Relaxed point defects in Cd2Se2ZnTe (P3m1)

Each is one defect in a periodic cell, named by the atoms that it adds and removes. Nearby atoms may have rearranged, and its site needn't be the most stable one. Unless it was free, the lattice is the bulk crystal's, which may come from another functional.

Cd in place of one Se atom (Cd19Se17Te9Zn9, charge -1, atomic moments summing to 0.5 μB), relaxed in r2SCAN:
54
Lattice="-12.9483 0 0 -6.4742 -11.2136 0 -6.4742 3.7379 10.7098" pbc="T T T"
Cd -10.985 -3.837 0.041
Cd -8.649 0 0.008
Cd -12.923 -7.343 0.063
Cd -8.548 -7.497 0.214
Se -17.14 -7.428 2.549
Se -15.154 -3.701 2.499
Se -4.319 -0.013 2.536
Se -10.759 -3.88 2.647
Se -6.472 -3.731 2.556
Se -12.93 -0.079 2.571
Se -12.783 -7.439 2.669
Se -8.646 0.021 2.652
Se -8.269 -7.681 2.82
Cd -14.976 -8.653 3.496
Cd -10.585 -8.738 3.512
Cd -8.551 -5.15 3.5
Cd -17.268 -4.963 3.535
Cd -13.02 -4.943 3.53
Cd -10.788 -1.373 3.463
Cd -6.468 -1.251 3.526
Cd -15.122 -1.246 3.533
Cd -18.604 -9.151 4.008
Se -10.8 -1.397 6.122
Se -15.017 -8.651 6.151
Se -10.874 -8.723 6.178
Se -12.997 -4.962 6.189
Se -17.273 -4.927 6.192
Se -8.705 -4.897 6.165
Se -15.143 -1.254 6.195
Se -6.473 -1.238 6.186
Zn -10.768 1.171 6.153
Cd -19.632 -8.6 6.62
Zn -8.659 -2.481 6.84
Zn -6.51 1.262 6.841
Zn -15.117 -6.191 6.891
Zn -10.83 -6.216 6.853
Zn -19.521 -6.005 6.908
Zn -17.257 -2.492 6.869
Zn -12.985 -2.51 6.887
Zn -15.336 1.189 7.002
Te -11.002 1.357 9.061
Te -23.756 -6.227 9.477
Te -15.144 -6.186 9.53
Te -17.165 -2.551 9.528
Te -12.953 -2.487 9.526
Te -21.543 -2.394 9.478
Te -19.527 1.236 9.484
Te -19.49 -6.087 9.584
Te -15.28 1.201 9.649
Cd -8.92 0.153 10.535
Cd -10.73 -3.717 10.632
Cd -12.936 0.063 10.609
Cd -10.859 3.688 10.586
Cd -12.975 -7.48 10.662

Cd in place of one Te atom (Cd19Se18Te8Zn9, charge +4), relaxed in r2SCAN:
54
Lattice="-12.9483 0 0 -6.4742 -11.2136 0 -6.4742 3.7379 10.7098" pbc="T T T"
Cd -15.28 -11.116 0.048
Cd -17.199 -7.481 0.07
Cd -12.831 -7.241 0.094
Cd -14.745 -3.971 0.13
Cd -11.009 -3.89 0.095
Cd -12.947 -0.015 0.067
Cd -10.783 -10.686 0.261
Cd -6.924 -3.99 0.258
Se -8.616 -7.476 2.531
Se -15.109 -3.744 2.648
Se -8.638 0.002 2.621
Se -17.199 -7.489 2.662
Se -12.885 -7.461 2.664
Se -10.786 -3.79 2.663
Se -6.473 -3.721 2.734
Se -12.907 -0.047 2.659
Se -4.32 -0.009 2.733
Cd -19.412 -8.728 3.265
Cd -15.022 -8.733 3.516
Cd -17.252 -5.014 3.519
Cd -15.07 -1.258 3.516
Cd -10.745 -1.313 3.529
Cd -10.725 -8.7 3.576
Cd -12.96 -4.987 3.625
Cd -8.63 -5.043 3.567
Cd -6.52 -1.218 3.56
Se -19.32 -8.783 6.11
Se -15.056 -8.743 6.187
Se -10.78 -8.73 6.214
Se -17.222 -4.952 6.165
Se -8.614 -4.997 6.205
Se -15.104 -1.31 6.165
Se -10.737 -1.276 6.199
Se -6.444 -1.264 6.195
Zn -10.644 1.165 6.231
Se -12.944 -4.991 6.254
Zn -19.358 -6.054 6.728
Zn -15.114 -6.21 6.821
Zn -17.277 -2.49 6.84
Zn -12.964 -2.509 6.828
Zn -8.546 -2.5 6.818
Zn -15.258 1.079 6.754
Zn -6.438 1.169 6.818
Zn -10.77 -6.243 6.881
Cd -12.858 2.426 8.724
Te -15.119 -6.349 9.461
Te -23.829 -6.177 9.494
Te -19.472 -6.14 9.482
Te -21.545 -2.554 9.468
Te -17.12 -2.525 9.471
Te -12.774 -2.389 9.462
Te -15.221 1.245 9.497
Te -19.433 1.286 9.465
Cd -14.91 -3.803 10.596

Cd in place of one Te atom (Cd19Se18Te8Zn9, charge -1, atomic moments summing to 0.5 μB), relaxed in r2SCAN:
54
Lattice="-12.9483 0 0 -6.4742 -11.2136 0 -6.4742 3.7379 10.7098" pbc="T T T"
Cd -2.926 -3.626 0.101
Cd -5.828 -3.697 0.165
Cd -4.335 0.016 0.172
Se -12.916 -7.428 2.547
Se -8.714 -7.437 2.549
Se -10.818 -3.744 2.484
Se -17.285 -7.445 2.551
Se -12.976 0.029 2.581
Se -8.636 0.016 2.566
Se -15.116 -3.722 2.665
Se -6.523 -3.739 2.724
Se -4.334 0.042 2.773
Cd -19.483 -8.661 3.441
Cd -15.089 -8.675 3.412
Cd -10.808 -1.272 3.412
Cd -12.942 -4.958 3.529
Cd -8.713 -4.974 3.543
Cd -10.817 -8.666 3.621
Cd -17.273 -4.974 3.573
Cd -15.086 -1.246 3.586
Cd -6.525 -1.24 3.589
Se -15.008 -8.694 6.049
Se -19.546 -8.667 6.067
Se -10.788 -1.36 6.055
Se -17.283 -5.021 6.213
Se -12.954 -4.99 6.198
Se -8.686 -4.996 6.208
Se -15.111 -1.236 6.222
Se -6.495 -1.247 6.226
Se -10.815 -8.74 6.281
Zn -10.686 1.115 6.683
Zn -19.49 -6.272 6.832
Zn -15.105 -6.269 6.839
Zn -17.273 -2.518 6.833
Zn -10.823 -6.246 6.904
Zn -12.948 -2.506 6.873
Zn -8.661 -2.527 6.874
Zn -15.088 1.295 6.919
Zn -6.513 1.263 6.94
Cd -10.956 1.741 9.043
Te -23.755 -6.344 9.535
Te -19.411 -6.17 9.497
Te -15.154 -6.211 9.499
Te -21.665 -2.356 9.506
Te -17.286 -2.427 9.451
Te -12.925 -2.396 9.51
Te -19.768 1.114 9.588
Te -14.812 1.114 9.577
Cd -17.29 0.136 10.531
Cd -10.804 -3.806 10.608
Cd -15.114 -3.671 10.627
Cd -19.483 -3.631 10.625
Cd -15.045 3.653 10.637
Cd -6.552 3.644 10.655

Zn in place of one Se atom (Cd18Se17Te9Zn10, charge +2), loosely relaxed in r2SCAN:
54
Lattice="-12.9483 0 0 -6.4742 -11.2136 0 -6.4742 3.7379 10.7098" pbc="T T T"
Cd -12.964 -7.525 0.009
Cd -15.118 -3.746 0.04
Cd -10.903 -3.793 0.07
Se -12.949 -7.497 2.625
Se -17.219 -7.438 2.637
Se -8.684 -7.437 2.634
Se -6.476 -3.705 2.586
Se -12.949 -0.067 2.64
Se -8.619 -0.01 2.585
Se -4.327 -0.008 2.586
Se -10.811 -3.759 2.674
Se -15.109 -3.746 2.651
Cd -19.426 -8.729 2.964
Cd -15.087 -8.77 3.519
Cd -10.811 -8.768 3.532
Cd -17.3 -4.935 3.528
Cd -8.601 -4.936 3.524
Cd -15.159 -1.258 3.534
Cd -10.736 -1.26 3.518
Cd -6.473 -1.238 3.539
Cd -12.966 -5.019 3.554
Se -15.032 -8.721 6.179
Se -10.819 -8.718 6.191
Se -12.951 -4.99 6.203
Se -17.225 -4.898 6.185
Se -8.666 -4.902 6.183
Se -15.12 -1.281 6.188
Se -10.757 -1.311 6.175
Se -6.464 -1.231 6.184
Zn -15.072 -6.214 6.929
Zn -10.827 -6.222 6.928
Zn -12.958 -2.54 6.923
Zn -8.606 -2.464 6.872
Zn -17.269 -2.448 6.874
Zn -6.445 1.225 6.876
Zn -19.421 -5.571 6.993
Zn -10.256 0.932 6.985
Zn -15.484 1.019 6.986
Zn -13.05 2.434 7.192
Te -19.432 -6.31 9.457
Te -23.763 -6.19 9.527
Te -15.073 -6.189 9.527
Te -21.542 -2.467 9.498
Te -17.317 -2.495 9.497
Te -12.946 -2.514 9.522
Te -19.458 1.235 9.501
Te -10.823 1.254 9.474
Te -15.18 1.201 9.551
Cd -17.196 -7.457 10.679
Cd -23.68 -3.687 10.699
Cd -15.162 -3.682 10.698
Cd -12.975 -0.04 10.677
Cd -19.416 3.694 10.704
Cd -15.176 3.726 10.677

Zn in place of one Se atom (Cd18Se17Te9Zn10, charge -2), loosely relaxed in r2SCAN:
54
Lattice="-12.9483 0 0 -6.4742 -11.2136 0 -6.4742 3.7379 10.7098" pbc="T T T"
Cd -6.507 -11.196 0.047
Cd -11.052 -3.861 0.054
Cd -8.569 -7.507 0.191
Se -17.058 -7.375 2.521
Se -15.096 -3.644 2.497
Se -12.774 -7.466 2.623
Se -6.457 -3.732 2.589
Se -4.299 -0.002 2.551
Se -10.795 -3.816 2.659
Se -8.625 0.022 2.652
Se -12.908 0.121 2.663
Se -8.299 -7.628 2.809
Cd -14.953 -8.667 3.536
Cd -8.593 -5.099 3.505
Cd -13.009 -4.977 3.532
Cd -17.201 -4.917 3.52
Cd -10.821 -1.293 3.477
Cd -15.05 -1.186 3.547
Cd -6.447 -1.242 3.546
Cd -10.589 -8.73 3.573
Cd -18.675 -8.766 4.126
Se -10.814 -1.395 6.134
Se -15.056 -8.677 6.175
Se -10.831 -8.749 6.226
Se -12.987 -4.991 6.193
Se -17.215 -4.94 6.162
Se -8.735 -4.912 6.152
Se -15.131 -1.293 6.211
Se -6.466 -1.238 6.205
Zn -10.998 1.165 6.209
Zn -19.697 -8.672 6.542
Zn -19.488 -6.264 6.523
Zn -8.659 -2.504 6.829
Zn -6.503 1.296 6.845
Zn -15.109 -6.219 6.878
Zn -10.822 -6.246 6.852
Zn -17.232 -2.526 6.862
Zn -12.989 -2.525 6.876
Zn -15.094 1.174 7.048
Te -11.016 1.334 9.115
Te -19.507 -6.192 9.381
Te -23.76 -6.248 9.499
Te -15.147 -6.21 9.543
Te -17.201 -2.57 9.536
Te -12.958 -2.494 9.528
Te -21.519 -2.406 9.475
Te -19.549 1.276 9.504
Te -15.328 1.165 9.712
Cd -8.924 0.144 10.538
Cd -17.379 -7.505 10.594
Cd -10.722 -3.725 10.602
Cd -12.974 0.059 10.638
Cd -19.411 -3.784 10.702
Cd -15.083 3.729 10.707

Zn in place of one Se atom (Cd18Se17Te9Zn10, charge -4), relaxed in r2SCAN:
54
Lattice="-12.9483 0 0 -6.4742 -11.2136 0 -6.4742 3.7379 10.7098" pbc="T T T"
Cd -8.541 -7.655 0.046
Cd -17.335 -7.624 0.033
Cd -12.954 -7.371 0.058
Cd -15.116 -3.813 0.056
Cd -10.776 -3.834 0.067
Cd -12.815 -0.604 0.252
Se -8.422 0.146 2.497
Se -4.589 0.139 2.5
Se -6.478 -3.828 2.603
Zn -13.055 0.05 2.618
Se -17.341 -7.504 2.666
Se -8.515 -7.524 2.681
Se -12.937 -7.296 2.682
Se -15.149 -3.601 2.66
Se -10.755 -3.57 2.668
Cd -10.794 -0.771 3.246
Cd -15.222 -0.86 3.341
Cd -15.106 -8.624 3.515
Cd -10.764 -8.635 3.504
Cd -17.185 -5.028 3.511
Cd -8.722 -5.034 3.493
Cd -6.507 -1.36 3.507
Cd -12.945 -4.77 3.557
Cd -19.356 -9.065 3.892
Se -6.478 -1.307 6.14
Se -15.147 -1.24 6.127
Se -10.77 -1.229 6.06
Se -15.104 -8.732 6.179
Se -10.791 -8.731 6.172
Se -17.257 -4.963 6.19
Se -8.627 -4.956 6.172
Se -12.946 -4.94 6.204
Se -19.426 -8.653 6.506
Zn -6.473 1.199 6.684
Zn -19.42 -6.137 6.834
Zn -17.228 -2.477 6.846
Zn -8.69 -2.462 6.819
Zn -12.941 -2.421 6.763
Zn -15.104 -6.216 6.913
Zn -10.776 -6.208 6.865
Zn -15.129 1.185 6.876
Zn -10.774 1.176 6.869
Te -19.414 0.93 9.311
Te -23.885 -6.362 9.495
Te -14.865 -6.407 9.545
Te -19.386 -6.098 9.484
Te -21.665 -2.567 9.514
Te -17.166 -2.591 9.538
Te -12.948 -2.514 9.46
Te -15.135 1.243 9.548
Te -10.764 1.24 9.539
Cd -21.569 -7.393 10.583
Cd -17.203 -7.404 10.601
Cd -12.947 -0.038 10.684

Zn in place of one Se atom (Cd18Se17Te9Zn10, charge -1, atomic moments summing to 0.5 μB), loosely relaxed in r2SCAN:
54
Lattice="-12.9483 0 0 -6.4742 -11.2136 0 -6.4742 3.7379 10.7098" pbc="T T T"
Cd -12.934 -7.369 0.033
Cd -10.989 -3.831 0.022
Cd -8.648 -0.009 0.015
Cd -8.552 -7.494 0.209
Se -15.153 -3.696 2.487
Se -4.311 -0.013 2.541
Se -17.156 -7.445 2.573
Se -12.791 -7.445 2.643
Se -10.763 -3.865 2.631
Se -6.466 -3.733 2.559
Se -12.923 -0.043 2.602
Se -8.639 0.018 2.655
Se -8.279 -7.672 2.817
Cd -14.975 -8.657 3.498
Cd -10.593 -8.73 3.509
Cd -8.561 -5.141 3.493
Cd -17.257 -4.968 3.537
Cd -13.018 -4.948 3.514
Cd -10.787 -1.364 3.469
Cd -6.46 -1.252 3.528
Cd -15.108 -1.247 3.541
Cd -18.627 -9.122 4.085
Se -10.798 -1.38 6.125
Se -15.023 -8.658 6.15
Se -10.859 -8.713 6.174
Se -17.281 -4.954 6.193
Se -12.993 -4.966 6.175
Se -8.697 -4.919 6.16
Se -15.128 -1.242 6.201
Se -6.466 -1.245 6.19
Zn -10.829 1.211 6.256
Zn -19.637 -8.613 6.565
Zn -10.828 -6.219 6.845
Zn -8.658 -2.493 6.837
Zn -6.499 1.265 6.845
Zn -15.117 -6.2 6.882
Zn -19.539 -6.132 6.877
Zn -17.244 -2.504 6.869
Zn -12.983 -2.509 6.881
Zn -15.231 1.273 6.973
Te -11.022 1.371 9.068
Te -23.748 -6.229 9.478
Te -15.135 -6.185 9.528
Te -17.171 -2.552 9.528
Te -12.952 -2.493 9.526
Te -21.558 -2.401 9.48
Te -19.53 1.258 9.492
Te -19.497 -6.115 9.557
Te -15.28 1.206 9.627
Cd -8.922 0.153 10.517
Cd -17.328 -7.505 10.594
Cd -12.957 0.056 10.612
Cd -12.965 -7.458 10.69
Cd -10.74 -3.729 10.652

Zn in place of one Te atom (Cd18Se18Te8Zn10, charge -2), loosely relaxed in r2SCAN:
54
Lattice="-12.9483 0 0 -6.4742 -11.2136 0 -6.4742 3.7379 10.7098" pbc="T T T"
Cd -5.738 -3.733 0.093
Cd -2.924 -3.667 0.135
Cd -4.256 -0.266 0.108
Se -17.267 -7.465 2.543
Se -10.791 -3.748 2.487
Se -12.904 -7.459 2.556
Se -8.692 -7.449 2.572
Se -12.961 0.003 2.572
Se -8.623 0 2.577
Se -15.086 -3.735 2.692
Se -6.503 -3.738 2.672
Se -4.316 0.047 2.74
Cd -19.457 -8.693 3.447
Cd -15.079 -8.697 3.458
Cd -12.905 -4.984 3.529
Cd -8.673 -4.97 3.547
Cd -10.794 -1.282 3.462
Cd -10.799 -8.687 3.643
Cd -17.273 -4.983 3.556
Cd -15.096 -1.242 3.591
Cd -6.485 -1.249 3.583
Se -19.512 -8.699 6.082
Se -15.038 -8.705 6.091
Se -10.792 -1.375 6.096
Se -17.267 -5.027 6.204
Se -12.926 -5.042 6.195
Se -8.653 -5.036 6.214
Se -15.095 -1.256 6.23
Se -6.487 -1.257 6.225
Se -10.8 -8.78 6.308
Zn -17.264 -2.529 6.838
Zn -19.456 -6.287 6.872
Zn -15.076 -6.286 6.856
Zn -10.791 -6.28 6.899
Zn -12.917 -2.556 6.851
Zn -8.664 -2.55 6.871
Zn -10.811 1.15 6.852
Zn -6.536 1.247 6.946
Zn -15.058 1.252 6.942
Zn -10.794 1.633 9.112
Te -23.716 -6.364 9.539
Te -19.327 -6.227 9.517
Te -15.147 -6.199 9.501
Te -21.621 -2.385 9.5
Te -17.274 -2.449 9.465
Te -12.918 -2.436 9.482
Te -19.757 1.098 9.602
Te -14.771 1.094 9.595
Cd -17.265 0.121 10.529
Cd -10.782 -3.807 10.586
Cd -19.467 -3.706 10.618
Cd -15.09 -3.692 10.641
Cd -14.991 3.649 10.639
Cd -6.55 3.654 10.629

Zn in place of one Te atom (Cd18Se18Te8Zn10, charge -1, atomic moments summing to 0.5 μB), relaxed in r2SCAN:
54
Lattice="-12.9483 0 0 -6.4742 -11.2136 0 -6.4742 3.7379 10.7098" pbc="T T T"
Cd -5.786 -3.676 0.086
Cd -2.872 -3.64 0.112
Cd -4.278 -0.203 0.092
Se -10.79 -3.752 2.51
Se -17.265 -7.47 2.558
Se -12.906 -7.466 2.558
Se -8.685 -7.46 2.569
Se -12.961 -0.006 2.581
Se -8.619 -0.007 2.586
Se -15.099 -3.751 2.679
Se -6.486 -3.754 2.667
Se -4.316 0.008 2.713
Cd -19.455 -8.702 3.443
Cd -15.079 -8.704 3.454
Cd -12.914 -4.992 3.526
Cd -8.665 -4.984 3.538
Cd -10.792 -1.279 3.457
Cd -10.797 -8.712 3.604
Cd -17.268 -4.999 3.579
Cd -15.089 -1.261 3.587
Cd -6.49 -1.268 3.581
Se -19.511 -8.699 6.08
Se -15.039 -8.705 6.09
Se -10.795 -1.326 6.099
Se -17.266 -5.031 6.221
Se -12.93 -5.013 6.198
Se -8.65 -5.006 6.209
Se -15.094 -1.258 6.227
Se -6.486 -1.257 6.223
Se -10.796 -8.765 6.272
Zn -17.264 -2.529 6.844
Zn -10.814 1.188 6.802
Zn -19.453 -6.287 6.872
Zn -15.078 -6.288 6.866
Zn -10.791 -6.265 6.897
Zn -12.915 -2.53 6.881
Zn -8.665 -2.52 6.885
Zn -15.07 1.255 6.937
Zn -6.521 1.254 6.938
Zn -10.795 1.586 9.082
Te -23.722 -6.359 9.53
Te -19.35 -6.253 9.52
Te -15.141 -6.232 9.514
Te -17.269 -2.453 9.465
Te -21.621 -2.388 9.522
Te -12.908 -2.417 9.517
Te -19.739 1.099 9.59
Te -14.799 1.098 9.588
Cd -10.781 -3.822 10.612
Cd -19.448 -3.71 10.628
Cd -15.094 -3.699 10.643
Cd -17.269 0.105 10.556
Cd -6.524 3.639 10.648
Cd -15.025 3.638 10.657

One interstitial Zn atom (Cd48Se48Te24Zn25, charge +2), relaxed in r2SCAN:
145
Lattice="6.4742 11.2136 -10.7098 6.4742 11.2136 10.7098 12.9483 -7.4757 -10.7098" pbc="T T T"
Se 19.404 3.726 -18.817
Cd 17.256 2.502 -17.861
Cd 19.391 6.217 -17.916
Se 17.248 2.487 -15.208
Se 15.103 6.213 -15.221
Se 19.395 6.228 -15.246
Zn 17.242 4.965 -14.56
Zn 19.422 8.728 -14.564
Zn 15.089 1.236 -14.533
Zn 12.948 4.968 -14.547
Zn 15.111 8.707 -14.546
Te 12.922 -2.476 -11.897
Te 15.106 1.264 -11.905
Te 12.973 4.985 -11.916
Te 17.312 5.024 -11.919
Te 10.789 8.734 -11.903
Te 15.103 8.72 -11.915
Te 19.399 8.738 -11.933
Te 21.575 12.405 -11.917
Cd 15.082 -3.721 -10.713
Cd 12.929 0.032 -10.738
Cd 10.826 3.765 -10.695
Cd 15.153 3.765 -10.729
Cd 8.653 7.479 -10.701
Cd 12.944 7.475 -10.72
Cd 17.249 7.503 -10.693
Cd 21.489 7.532 -10.668
Cd 10.783 11.222 -10.704
Cd 15.106 11.217 -10.732
Cd 19.394 11.219 -10.697
Cd 19.286 3.659 -10.596
Cd 23.739 11.372 -10.594
Se 10.773 -3.728 -8.102
Se 15.085 -3.723 -8.068
Se 12.934 0.013 -8.1
Se 17.27 0.026 -8.107
Se 10.8 3.745 -8.073
Se 15.118 3.747 -8.094
Se 8.638 7.467 -8.077
Se 12.955 7.47 -8.088
Se 17.268 7.481 -8.072
Se 10.788 11.195 -8.062
Se 15.116 11.21 -8.097
Se 19.42 11.212 -8.075
Se 21.581 14.941 -8.091
Se 17.276 14.951 -8.086
Se 8.62 0.009 -8.014
Cd 10.786 13.71 -7.31
Cd 10.804 -1.25 -7.152
Cd 15.106 -1.207 -7.207
Cd 12.967 2.496 -7.17
Cd 17.254 2.501 -7.153
Cd 10.805 6.235 -7.156
Cd 15.109 6.228 -7.162
Cd 8.602 9.964 -7.187
Cd 12.973 9.957 -7.188
Cd 17.265 9.971 -7.159
Cd 15.13 13.694 -7.189
Cd 19.43 13.707 -7.161
Cd 8.649 2.52 -7.141
Cd 6.501 6.227 -7.137
Cd 19.416 6.26 -7.133
Cd 21.552 9.963 -7.137
Se 6.475 -1.247 -4.492
Se 10.799 -1.248 -4.503
Se 15.097 -1.217 -4.538
Se 4.316 2.495 -4.493
Se 8.64 2.501 -4.493
Se 12.966 2.506 -4.512
Se 17.262 2.511 -4.5
Se 6.465 6.231 -4.487
Se 10.794 6.235 -4.503
Se 15.116 6.247 -4.505
Se 19.424 6.242 -4.486
Se 8.609 9.944 -4.525
Se 12.96 9.947 -4.524
Se 17.267 9.97 -4.502
Se 21.575 9.965 -4.49
Se 10.79 13.704 -4.482
Se 15.132 13.71 -4.525
Se 19.416 13.693 -4.505
Se 17.263 17.443 -4.502
Se 12.957 17.477 -4.524
Zn 10.783 8.708 -3.854
Zn 8.484 12.378 -3.914
Zn 13.104 12.373 -3.904
Zn 15.118 16.214 -3.853
Zn 10.789 16.367 -3.916
Zn 6.478 1.253 -3.824
Zn 10.81 1.257 -3.839
Zn 15.114 1.279 -3.849
Zn 4.305 4.984 -3.82
Zn 8.632 4.992 -3.824
Zn 12.967 4.997 -3.836
Zn 17.266 5.007 -3.826
Zn 6.431 8.714 -3.849
Zn 15.133 8.723 -3.849
Zn 19.423 8.729 -3.818
Zn 17.282 12.444 -3.849
Zn 10.794 13.705 -1.973
Te 2.148 1.254 -1.182
Te 6.465 1.253 -1.189
Te 10.789 1.254 -1.208
Te 4.306 4.992 -1.187
Te 8.626 4.98 -1.193
Te 12.96 4.963 -1.205
Te 17.247 4.981 -1.2
Te 6.519 8.74 -1.207
Te 10.799 8.686 -1.223
Te 15.052 8.74 -1.206
Te 8.599 12.438 -1.209
Te 12.986 12.438 -1.202
Te 17.23 12.497 -1.207
Te 10.797 16.239 -1.209
Te 15.144 16.213 -1.222
Te 12.951 19.89 -1.207
Cd 6.464 3.743 0.003
Cd 10.792 3.742 -0.007
Cd 15.109 3.691 -0.016
Cd 12.943 7.432 0.015
Cd 4.338 7.501 -0.037
Cd 8.646 7.457 0.01
Cd 17.225 7.482 -0.03
Cd 10.791 11.096 0.045
Cd 13.053 15.01 0.043
Cd 15.255 11.132 0.113
Se 6.49 3.751 2.645
Se 8.645 7.477 2.634
Se 12.948 7.468 2.637
Se 10.792 11.219 2.648
Se 8.64 14.949 2.645
Se 12.946 14.95 2.645
Se 6.492 11.227 2.697
Se 10.789 18.671 2.698
Cd 15.114 6.219 3.54
Cd 6.466 6.26 3.524
Cd 10.797 6.219 3.555
Cd 8.649 9.95 3.575
Cd 12.936 9.943 3.57
Cd 10.793 13.707 3.573
Se 8.628 9.98 6.224
Zn 10.789 8.729 6.886
Zn 6.46 8.767 6.859
Zn 8.632 12.478 6.895
Cd 6.46 11.187 10.671

Te in place of one Zn atom (Cd48Se48Te25Zn23, charge +2), relaxed in r2SCAN:
144
Lattice="6.4742 11.2136 -10.7098 6.4742 11.2136 10.7098 12.9483 -7.4757 -10.7098" pbc="T T T"
Cd 19.416 3.743 -21.401
Se 19.419 3.746 -18.753
Cd 17.243 2.481 -17.891
Cd 19.366 6.271 -17.941
Se 19.115 6.424 -15.278
Se 17.228 2.49 -15.223
Se 15.025 6.248 -15.235
Zn 15.075 1.228 -14.557
Zn 12.906 4.977 -14.555
Zn 17.107 4.99 -14.558
Zn 15.084 8.749 -14.546
Zn 19.358 8.884 -14.547
Te 12.953 -2.488 -11.909
Te 15.106 1.249 -11.921
Te 12.96 4.985 -11.918
Te 17.25 5.031 -11.921
Te 10.788 8.737 -11.903
Te 15.087 8.738 -11.917
Te 19.379 8.714 -11.921
Te 21.582 12.45 -11.914
Cd 15.089 -3.744 -10.69
Cd 12.944 0.002 -10.721
Cd 17.228 -0.03 -10.705
Cd 19.238 3.626 -10.687
Cd 10.819 3.724 -10.717
Cd 15.104 3.732 -10.711
Cd 8.634 7.481 -10.729
Cd 12.937 7.475 -10.724
Cd 17.216 7.508 -10.676
Cd 21.583 7.618 -10.744
Cd 10.781 11.222 -10.692
Cd 15.108 11.231 -10.718
Cd 19.425 11.218 -10.715
Cd 23.733 11.211 -10.717
Se 10.742 -3.708 -8.122
Se 8.612 0.011 -8.095
Se 12.946 -0.002 -8.092
Se 17.264 0.008 -8.08
Se 10.8 3.721 -8.09
Se 15.116 3.736 -8.086
Se 8.634 7.437 -8.09
Se 12.957 7.472 -8.093
Se 17.256 7.483 -8.064
Se 15.116 11.215 -8.087
Se 19.428 11.208 -8.089
Se 23.724 11.204 -8.087
Se 17.289 14.954 -8.092
Se 21.582 14.958 -8.093
Se 10.792 11.223 -8.045
Cd 8.632 9.931 -7.253
Cd 10.778 -1.225 -7.187
Cd 15.102 -1.231 -7.171
Cd 8.645 2.491 -7.16
Cd 12.959 2.486 -7.171
Cd 17.265 2.497 -7.156
Cd 6.453 6.231 -7.173
Cd 10.816 6.21 -7.19
Cd 15.103 6.22 -7.158
Cd 19.408 6.244 -7.156
Cd 21.571 9.946 -7.182
Cd 12.97 9.959 -7.185
Cd 17.273 9.981 -7.159
Cd 10.84 13.745 -7.23
Cd 15.137 13.707 -7.187
Cd 19.436 13.7 -7.175
Se 11.1 13.89 -4.562
Se 6.457 -1.229 -4.516
Se 10.744 -1.176 -4.528
Se 15.104 -1.215 -4.507
Se 4.297 2.486 -4.509
Se 8.616 2.509 -4.506
Se 12.958 2.492 -4.515
Se 17.27 2.51 -4.504
Se 6.43 6.182 -4.511
Se 10.825 6.177 -4.525
Se 15.123 6.227 -4.505
Se 19.424 6.233 -4.507
Se 8.641 9.625 -4.515
Se 12.998 9.966 -4.518
Se 17.283 9.965 -4.506
Se 21.561 9.957 -4.525
Se 15.188 13.721 -4.527
Se 19.43 13.702 -4.518
Se 12.987 17.514 -4.512
Se 17.252 17.456 -4.505
Zn 15.153 8.707 -3.851
Te 8.65 12.287 -3.924
Zn 17.306 12.455 -3.852
Zn 6.463 1.252 -3.827
Zn 10.777 1.294 -3.843
Zn 15.11 1.274 -3.836
Zn 4.263 4.962 -3.843
Zn 8.627 4.974 -3.832
Zn 12.984 4.955 -3.846
Zn 17.272 4.992 -3.83
Zn 6.283 8.585 -3.803
Zn 10.991 8.578 -3.812
Zn 19.42 8.716 -3.832
Zn 13.125 12.45 -3.84
Zn 15.119 16.216 -3.836
Zn 10.846 16.371 -3.84
Te 2.149 1.247 -1.18
Te 6.462 1.24 -1.195
Te 10.796 1.238 -1.211
Te 4.293 4.971 -1.207
Te 8.647 4.961 -1.21
Te 12.96 4.972 -1.214
Te 17.27 4.985 -1.198
Te 6.483 8.666 -1.192
Te 10.781 8.671 -1.203
Te 15.088 8.741 -1.219
Te 8.634 12.383 -1.22
Te 12.963 12.512 -1.21
Te 17.268 12.458 -1.215
Te 10.838 16.183 -1.215
Te 15.137 16.2 -1.204
Te 12.942 19.942 -1.184
Cd 6.467 3.74 -0.035
Cd 10.815 3.722 -0.009
Cd 15.117 3.731 -0.014
Cd 8.638 7.413 0.028
Cd 12.978 7.444 -0.004
Cd 17.247 7.489 -0.044
Cd 10.977 11.103 0.02
Cd 15.118 11.219 -0.009
Cd 13.002 14.986 0.033
Se 6.52 3.765 2.596
Se 8.643 7.476 2.64
Se 12.934 7.489 2.617
Se 6.488 11.224 2.617
Se 10.768 11.225 2.611
Se 8.628 14.919 2.577
Se 12.951 14.949 2.644
Se 2.156 3.735 2.658
Cd 6.473 6.244 3.539
Cd 15.086 6.233 3.526
Cd 12.942 9.974 3.541
Cd 10.804 6.22 3.551
Cd 8.63 9.954 3.561
Cd 10.794 13.717 3.553
Se 8.636 9.993 6.209
Zn 10.789 8.737 6.883
Zn 6.483 8.775 6.891
Zn 8.62 12.472 6.891
